Relaxed structures: amorphous As20Ge14Se66

A learned potential made each cell by melting and quenching, and DFT then relaxed it at 0 K.

A cell of the glass, with its volume free (As20Ge14Se66), relaxed in r2SCAN+rVV10:
100
Lattice="14.4099 0 0 0 14.4099 0 0 0 14.4099" pbc="T T T"
Se 9.784 10.739 0.086
Se 8.139 7.155 0.652
Ge 5.144 2.345 0.766
Se 0.975 11.984 0.835
As 7.562 10.731 1.049
Se 12.147 14.101 1.038
Se 4.929 5.956 1.317
Ge 13.292 6.143 1.334
As 10.395 7.74 1.3
Se 3.967 10.133 1.442
Se 7.147 1.506 1.795
Se 13.82 8.457 1.783
Se 2.452 13.522 1.792
As 13.311 12.159 1.995
Se 0.505 4.664 2.105
Se 11.166 5.575 2.155
Se 12.659 1.435 2.546
Se 3.466 2.588 2.459
As 7.047 5.951 2.487
As 10.358 11.09 2.462
As 4.416 12.216 2.515
Se 8.227 12.186 2.863
Se 9.988 8.82 3.391
Se 2.729 7.623 3.649
As 4.62 0.966 3.793
Se 6.364 7.771 3.927
As 10.767 0.922 3.978
Ge 1.144 5.908 4.041
As 13.812 13.32 4.165
Se 3.827 11.086 4.56
Se 11.465 13.141 4.781
Se 6.042 2.568 4.942
Se 13.601 7.008 4.944
As 4.51 6.605 4.981
Se 0.096 11.237 5.183
Se 9.308 5.091 5.335
Se 2.853 0.541 5.406
Se 14.249 2.97 5.539
Se 1.933 4.221 5.465
As 11.97 4.341 5.549
Se 11.53 1.938 6.019
Ge 3.984 12.916 6.017
Se 6.296 13.327 6.273
Se 4.321 8.168 6.801
Ge 6.241 1.214 6.873
Se 8.556 8.385 6.869
Se 0.193 7.632 6.954
Se 6.413 5.209 7.209
Ge 0.799 12.118 7.298
As 8.733 5.987 7.4
Se 0.108 14.369 7.56
Se 8.456 1.49 7.725
Se 11.984 5.204 7.82
As 14.399 5.376 7.927
As 12.109 10.594 7.881
Se 4.207 1.769 8.033
Se 3.077 12.004 7.991
Se 11.085 12.743 8.543
As 5.235 6.805 8.579
Se 14.259 10.695 8.918
Se 3.418 5.194 8.964
Ge 9.162 9.086 9.016
Se 8.305 11.35 9.224
Se 12.452 2.014 9.292
Ge 12.914 14.035 9.306
Se 11.427 9.128 9.665
Se 6.108 10.622 9.73
Se 2.598 8.685 9.839
Ge 7.891 1.123 10.001
Se 14.373 5.906 10.277
Se 4.837 1.79 10.35
Se 6.014 14.114 10.367
Se 7.007 3.21 10.746
Se 9.491 4.22 10.671
As 2.295 6.4 10.726
Se 8.193 7.743 10.738
Se 1.66 1.833 10.883
Ge 10.933 2.323 11.066
Se 9.683 0.32 11.313
Se 13.716 13.368 11.442
As 7.263 9.792 11.679
Ge 2.013 9.631 11.934
As 14.021 1.29 12.058
Se 3.12 11.716 12.243
Se 14.069 9.958 12.314
Se 5.522 8.651 12.875
As 10.115 4.88 13.039
Ge 2.516 2.063 13.086
Se 11.788 3.088 13.137
Se 13.368 6.243 13.359
Se 4.48 0.797 13.463
Se 2.842 4.357 13.594
Se 2.4 8.056 13.685
Ge 4.728 10.744 13.7
As 5.273 4.447 13.871
Ge 0.04 8.271 13.913
Se 6.502 12.297 13.905
Se 0.634 1.221 14.245
Se 8.365 1.579 14.209
Se 8.39 3.996 14.399

A cell of the glass, with its volume free (As20Ge14Se66), relaxed in r2SCAN+rVV10:
100
Lattice="14.5304 0 0 0 14.5304 0 0 0 14.5304" pbc="T T T"
Se 12.542 0.844 0.244
Se 5.977 6.378 0.152
Se 12.917 9.686 0.353
As 0.535 10.787 0.373
Ge 9.414 6.189 0.521
Se 7.56 4.685 0.575
As 4.072 13.348 0.567
Se 11.376 4.829 0.744
Se 4.243 10.977 1.113
Ge 14.116 7.882 1.35
As 8.853 0.187 1.43
Se 1.579 9.049 1.76
Se 2.104 13.875 1.85
Se 3.456 2.7 2.066
Se 5.738 7.42 2.235
Se 6.95 1.314 2.373
As 1.147 3.457 2.367
As 5.997 12.075 2.417
Se 9.592 7.419 2.552
Se 10.623 1.245 2.69
Ge 11.435 5.92 2.861
Se 14.337 1.566 3.015
Se 3.713 6.631 3.135
As 9.392 3.151 3.502
Se 13.341 7.16 3.483
Ge 3.854 4.337 3.706
Se 7.127 10.424 3.729
Se 10.749 12.558 4.233
Se 4.65 12.752 4.348
Se 11.319 4.211 4.496
Se 1.593 4.485 4.506
As 7.229 0.477 4.631
As 10.8 10.199 4.816
Se 5.661 3.739 5.107
Ge 0.002 0.868 5.289
Se 5.12 1.433 5.293
Se 14.51 13.004 5.381
Se 8.742 2.152 5.61
Se 7.118 6.987 5.589
Se 4.102 9.449 5.596
As 5.852 11.106 5.685
Ge 12.221 13.419 5.896
Se 12.319 1.248 6.106
Se 12.856 9.878 6.069
Se 1.827 1.793 6.48
Se 9.132 10.317 6.56
Se 10.767 6.707 6.756
Ge 8.799 8.001 6.971
Se 2.706 12.523 7.351
Ge 5.971 6.951 7.673
Se 4.132 8.53 7.739
Se 11.406 12.811 8.046
Ge 1.937 0.088 8.16
Se 8.239 14.427 8.199
Se 5.114 4.785 8.259
Se 14.191 7.333 8.316
Ge 12.37 10.665 8.253
As 7.052 2.071 8.455
Se 8.921 3.596 8.724
As 4.695 12.938 8.702
Ge 11.831 7.268 8.827
Se 0.451 4.031 8.942
Se 7.756 7.756 9.074
Se 14.395 11.128 9.341
Se 3.918 0.613 9.402
Se 14.499 0.174 9.473
As 0.907 8.964 9.6
Se 11.064 9.301 9.741
Se 7.715 11.199 9.735
Se 11.477 5.374 10.193
As 7.938 13.518 10.4
As 0.91 2.223 10.494
Se 3.935 11.53 10.537
Ge 5.049 5.268 10.576
As 13.878 5.184 10.757
As 10.365 13.022 10.828
Se 11.175 0.793 10.913
Se 6.677 2.067 10.861
Se 3.769 7.246 10.956
As 8.488 3.645 11.088
Ge 6.056 11.015 11.433
Se 7.147 5.637 11.569
Se 3.733 3.788 11.838
As 2.166 5.686 11.944
Se 0.325 8.373 11.891
Se 13.773 3.085 12.019
Se 6.037 8.993 12.656
Se 1.444 10.32 12.682
Se 2.896 13.756 13.012
Se 9.476 7.537 13.069
Ge 10.785 0.501 13.222
Se 6.834 12.407 13.225
Se 10.561 12.678 13.223
Se 14.061 14 13.537
Se 9.601 9.759 13.721
Se 8.803 1.574 13.967
Se 2.221 5.891 14.337
As 7.242 10.257 14.321
As 1.446 0.602 14.397
Se 14.407 5.898 14.526

A cell of the glass, with its volume free (As20Ge14Se66), relaxed in r2SCAN+rVV10:
100
Lattice="14.4627 0 0 0 14.4627 0 0 0 14.4627" pbc="T T T"
Se 0.576 9.327 0.098
Se 10.208 7.761 0.21
Ge 1.037 6.915 0.651
Se 9.9 1.227 0.813
Se 3.376 3.737 0.913
Se 13.607 3.802 0.946
Se 1.339 0.676 0.966
Se 3.253 7.761 1.052
Ge 7.646 1.694 1.303
Se 6.299 14.203 1.272
Se 10.086 11.232 1.455
Se 6.608 7.188 1.638
As 11.52 9.305 1.552
Se 0.825 12.292 1.689
Ge 1.231 2.932 1.753
Ge 8.938 6.991 2.073
Se 9.902 4.829 2.29
Se 14.143 6.168 2.29
As 1.296 10.071 2.415
As 2.548 13.764 2.605
Se 6.246 10.847 2.741
Se 4.223 4.732 2.846
Se 12.351 13.918 2.934
As 10.466 0.926 3.197
Ge 6.711 8.655 3.49
As 10.901 12.083 3.57
Se 7.378 2.067 3.658
Se 13.743 10.504 3.686
Se 9.059 13.609 3.945
As 3.682 2.745 4.065
Se 1.276 3.181 4.073
Se 9.024 8.324 4.058
Ge 8.849 3.888 4.214
Se 12.863 8.54 4.746
Se 1.616 14.231 4.766
Ge 5.687 11.523 4.949
As 0.688 7.858 5.109
Se 5.095 7.97 5.126
Se 7.396 5.417 5.243
Se 5.444 13.861 5.235
Se 3.508 10.908 5.554
Se 10.508 2.953 5.68
Se 4.003 3.765 6.225
As 3.276 13.253 6.223
Se 0.592 5.799 6.365
Se 7.374 10.586 6.393
As 6.405 3.585 6.51
As 6.495 8.434 7.065
Se 1.277 9.004 7.184
Se 11.084 11.956 7.292
As 2.521 6.934 7.383
Se 13.662 3.113 7.495
As 13.039 10.569 7.632
Se 9.898 4.063 7.736
Se 13.739 0.789 7.899
Se 0.31 12.309 7.925
Se 6.212 5.044 8.412
Se 9.42 0.203 8.641
Se 4.712 9.101 8.612
Se 6.1 1.352 8.925
Ge 11.891 3.644 9.018
Se 9.463 9.244 9.059
Se 2.937 0.816 9.161
As 10.836 12.928 9.473
As 2.893 3.232 9.59
Se 2.248 6.48 9.706
Se 6.764 12.127 9.665
Ge 0.689 0.922 9.883
Se 12.579 9.931 9.951
Ge 7.565 14.308 10.045
Ge 6.317 3.388 10.139
Ge 8.98 11.339 10.136
Se 11.798 5.704 10.23
As 4.561 7.227 10.174
Se 3.359 11.831 10.244
Ge 1.006 11.958 10.174
Se 11.996 1.868 10.626
Se 0.305 9.793 10.789
Se 0.876 3.051 10.904
Se 7.734 7.263 10.924
Se 8.511 3.426 11.018
As 9.792 8.443 11.355
Se 4.426 3.657 11.524
Se 0.131 13.713 11.518
Se 3.996 8.551 12.111
Se 12.772 5.157 12.301
Se 8.173 0.009 12.355
Se 9.172 10.538 12.372
Se 4.207 0.263 12.451
As 3.342 12.473 12.606
As 11.546 3.066 12.665
Se 1.399 5.932 13.019
Se 7.099 6.319 12.96
As 8.47 4.31 13.242
Se 5.466 11.514 13.29
Ge 6.136 13.779 13.413
As 3.762 6.554 13.456
Se 13.116 1.785 13.936
Se 12.859 10.172 14.186
Se 6.594 3.273 14.328

A cell of the glass, with its volume free (As20Ge14Se66), relaxed in r2SCAN+rVV10:
100
Lattice="14.4498 0 0 0 14.4498 0 0 0 14.4498" pbc="T T T"
As 0.691 6.475 0.137
As 9.967 3.576 0.213
As 4.418 13.346 0.176
As 10.815 12.993 0.824
Se 12.018 2.906 1.346
Se 2.188 10.412 1.299
Se 6.339 1.179 1.696
Se 7.066 5.118 1.734
Se 2.729 12.661 1.813
Se 7.58 12.12 1.867
Se 12.888 10.089 1.994
Se 11.739 6.614 2.173
Se 5.581 8.54 2.183
Se 9.794 0.78 2.403
Se 0.889 2.559 2.383
As 14.035 5.915 2.432
Se 3.066 1.619 2.489
Se 9.269 8.666 2.549
Se 3.319 5.378 2.774
As 12.221 12.266 2.792
Ge 7.089 3.07 2.945
Ge 5.488 6.321 3.042
As 7.716 14.193 3.151
As 11.546 8.655 3.446
Se 0.494 7.898 3.496
Ge 8.685 10.748 3.5
Se 9.257 2.605 3.819
Ge 3.681 3.348 4.012
Ge 5.625 9.079 4.517
Se 10.58 11.777 4.491
Ge 0.316 2.726 4.719
Se 4.934 13.753 4.928
Se 5.845 3.229 4.962
Se 3.474 9.984 4.989
Se 13.248 4.463 5.13
Se 5.895 6.833 5.335
Se 1.474 6.971 5.434
Se 7.299 10.499 5.431
Se 13.63 0.751 5.457
Se 14.04 10.407 5.664
Se 10.368 5.589 5.802
Se 2.342 3.081 5.935
Ge 3.901 11.987 6.14
Se 8.427 13.768 6.326
Se 9.253 7.511 6.421
Se 1.911 13.102 6.717
Ge 0.233 8.461 6.835
Se 10.346 2.213 7.025
Ge 6.142 13.89 6.977
Ge 12.692 1.844 7.344
Se 10.978 8.941 7.444
Se 13.594 4.025 7.66
As 0.408 11.5 7.706
As 10.441 4.379 7.997
Se 5.345 11.899 8.05
Se 11.829 13.082 7.954
Se 12.741 7.598 8.104
Se 5.701 1.422 8.159
Se 7.992 4.413 8.174
Se 1.725 9.567 8.357
Ge 9.482 13.401 8.414
As 7.851 6.693 8.657
Se 12.839 0.348 9.208
Se 8.815 11.279 9.253
Se 2.414 1.727 9.866
As 4.418 0.394 9.962
Se 9.11 0.619 10.039
Se 9.711 7.063 10.138
Se 4.599 4.632 10.198
Se 13.826 3.28 10.299
Se 0.648 6.673 10.275
Se 11.524 9.49 11.001
Se 13.697 10.491 10.963
As 7.267 13.827 11.022
As 10.402 11.609 11.067
As 2.51 3.738 11.16
As 13.342 5.321 11.361
Se 6.062 7.365 11.747
Se 5.856 1.18 11.793
Ge 0.347 8.526 11.757
Se 7.761 4.032 12.025
Ge 9.031 6.011 12.224
Se 2.661 8.734 12.18
As 5.557 5.07 12.312
Se 1.289 12.398 12.564
As 3.049 14.037 12.641
As 8.756 11.088 12.83
Se 10.277 1.886 12.995
Se 8.139 13.404 13.228
Se 3.365 2.974 13.359
Se 14.438 4.497 13.385
Se 7.718 7.636 13.377
Se 10.926 5.534 13.508
Ge 2.676 10.697 13.462
Se 4.966 11.356 13.469
Se 1.698 1.325 13.587
As 12.577 1.716 13.72
Se 13.538 8.02 13.713
Se 12.836 13.827 14.219
Se 10.678 10.824 14.303

A cell of the glass, with its volume free (As20Ge14Se66), relaxed in r2SCAN+rVV10:
100
Lattice="14.5421 0 0 0 14.5421 0 0 0 14.5421" pbc="T T T"
As 0.688 8.71 0.121
As 10.053 4.692 0.247
Se 14.447 11.028 0.202
Se 3.085 9.258 0.378
As 3.973 13.069 0.714
Se 2.392 0.323 0.87
Se 8.617 8.264 0.982
Se 6.971 3.325 1.206
Se 11.075 12.368 1.335
Ge 6.619 1.081 1.828
Se 8.801 6.076 1.784
Ge 12.84 10.882 1.928
Se 12.113 8.638 2.217
Se 5.687 10.599 2.368
As 0.95 13.664 2.44
Se 8.483 14.29 2.386
As 9.886 9.53 2.637
Se 2.121 11.537 2.735
Se 14.195 2.307 2.868
Se 2.552 5.639 2.924
As 4.324 12.486 3.128
Se 5.21 1.199 3.707
As 1.917 2.178 3.729
As 0.65 8.514 3.847
Se 7.438 11.301 3.759
Se 6.096 7.101 4.063
Se 13.579 11.735 4.064
Se 0.659 6.147 4.232
Se 9.057 0.635 4.487
Se 1.824 14.435 4.541
Ge 3.782 6.845 4.555
Se 9.445 8.163 4.603
Se 2.806 8.987 4.887
Se 11.388 11.832 4.989
As 13.546 2.842 5.149
Ge 6.853 0.817 5.396
Se 10.136 3.991 5.476
As 7.727 9.615 5.501
Se 13.625 8.485 5.712
Se 12.838 0.617 5.792
Se 1.291 3.154 5.867
As 6.428 6.226 6.298
Se 6.604 2.867 6.585
Se 4.082 5.675 6.618
As 11.083 10.044 6.618
As 11.761 5.222 6.708
Se 6.282 13.451 6.693
Se 8.964 11.235 6.8
Se 0.884 11.429 7.2
Ge 8.843 3.177 7.284
As 0.572 9.062 7.527
Se 6.64 8.325 7.629
As 3.727 1.261 7.673
Ge 11.953 1.404 7.843
Se 9.602 1.072 8.04
Se 1.598 0.268 8.103
Se 12.789 3.601 8.219
Se 10.3 6.438 8.177
Se 12.053 10.961 8.632
As 5.185 14.023 8.77
Se 8.937 4.747 9.082
Se 13.198 8.987 9.083
Se 2.15 11.387 9.179
Se 3.728 3.057 9.266
As 3.624 8.227 9.318
Se 12.728 14.462 9.54
Se 2.044 6.451 9.572
Se 5.81 6.993 9.613
Se 6.798 0.897 9.958
Se 8.432 11.807 10.214
Ge 1.574 14.539 10.479
Se 13.603 5.486 10.819
Ge 4.848 1.845 10.945
Se 0.787 12.278 10.884
Se 8.948 8.01 11.308
Se 3.547 9.365 11.418
As 6.584 8.591 11.458
Se 3.74 14.347 11.513
Ge 13.027 1.132 11.597
Ge 0.877 6.704 11.636
Se 0.743 1.836 11.762
Ge 9.29 10.291 11.838
Se 11.37 2.768 11.988
As 7.607 12.935 12.208
Se 0.141 8.857 12.332
Se 11.544 10.615 12.417
Se 5.223 3.527 12.545
Ge 12.859 4.485 12.86
Se 8.595 4.69 12.855
Se 9.553 14.215 12.95
Ge 3.694 7.749 13.199
Se 6.003 7.126 13.265
Se 13.32 13.96 13.256
As 7.324 2.736 13.426
Se 2.174 5.854 13.429
Ge 11.307 12.722 13.513
Se 7.775 10.908 13.581
Se 11.52 6.258 13.785
Se 14.516 3.729 14.19
Se 5.874 14.371 14.502

A cell of the glass, with its volume free (As20Ge14Se66), relaxed in r2SCAN+rVV10:
100
Lattice="14.6074 0 0 0 14.6074 0 0 0 14.6074" pbc="T T T"
Se 3.648 10.102 0.182
Se 10.51 6.034 0.314
Se 9.965 9.87 0.636
Se 4.566 2.471 1.118
Se 12.21 9.206 1.093
Se 14.08 5.695 1.354
Ge 6.837 1.948 1.485
Se 11.811 2.433 1.487
Se 5.239 12.967 1.475
As 7.626 13.435 1.515
Se 12.608 13.048 1.593
Ge 11.943 4.777 1.804
Se 8.081 3.932 1.966
Se 6.893 6.676 2.066
Se 6.569 9.033 2.078
Se 10.665 14.065 2.458
Se 1.5 1.936 2.586
Ge 8.793 9.666 2.701
As 3.757 1.092 2.955
As 2.413 12.096 3.205
Se 7.189 0.462 3.321
Se 2.878 5.78 3.274
Se 0.427 10.685 3.263
As 10.99 2.388 3.777
As 13.614 12.519 3.769
Ge 2.229 3.636 4.075
Se 11.333 4.821 4.07
Se 9.798 8.035 4.075
Se 8.098 11.52 4.07
Se 3.919 10.477 4.155
Ge 7.705 6.868 4.276
Ge 10.168 12.641 4.33
As 1.042 6.549 4.649
Se 11.869 11.024 4.57
Se 12.976 1.372 4.748
Se 4.121 2.477 4.916
Se 2.247 13.393 5.3
Se 0.405 4.31 5.378
Se 6.17 8.207 5.502
Se 7.924 5.059 5.801
Se 9.718 14.194 6.026
Ge 3.836 11.842 6.1
Se 2.41 7.239 6.522
Se 5.803 13.073 6.604
As 11.97 0.333 6.657
Ge 6.949 6.743 7.193
Se 14.513 9.76 7.47
Se 11.162 2.417 7.558
As 12.157 9.256 7.71
As 0.439 7.454 7.867
Se 3.255 10.732 8.103
Se 11.346 11.497 8.063
Se 6.943 2.757 8.168
Se 6.939 11.694 8.181
As 5.469 9.751 8.347
Se 8.521 8.095 8.361
Se 7.749 0.631 8.627
Se 3.725 2.338 8.661
Se 5.267 6.05 8.712
Se 1.551 13.444 8.772
Se 0.059 0.643 8.922
Ge 9.869 1.462 9.295
Se 0.114 4.157 9.312
Ge 1.583 2.324 9.678
Se 1.474 7.64 10.059
Se 11.973 8.784 10.089
Se 11.026 14.21 10.205
As 7.181 3.754 10.378
Se 8.598 6.991 10.444
As 11.373 11.107 10.465
Ge 6.237 7.169 10.608
Se 5.439 9.396 10.731
Ge 4.316 1.347 10.758
Se 9.527 3.297 10.769
Se 4.534 13.59 10.758
Se 9.093 10.499 10.972
Ge 0.387 5.784 11.053
As 2.153 13.246 11.129
Se 2.188 10.831 11.156
Se 13.344 2.258 11.516
Se 6.351 1.985 11.79
Se 12.736 6.036 11.784
Se 2.286 1.864 11.907
As 8.307 12.422 12.18
As 10.691 0.341 12.515
Se 5.607 6.091 12.642
As 12.624 4.023 13.02
Se 1.674 5.308 12.987
Se 13.011 0.566 13.133
Ge 1.714 10.47 13.453
Se 10.323 12.787 13.516
Se 7.72 6.494 13.611
As 13.15 10.177 13.707
Se 0.326 8.563 13.751
Se 7.192 10.941 13.775
As 4.979 11.965 13.931
Se 0.102 12.071 14.166
As 0.165 4.01 14.324
As 8.858 4.407 14.306
Se 7.885 0.626 14.448
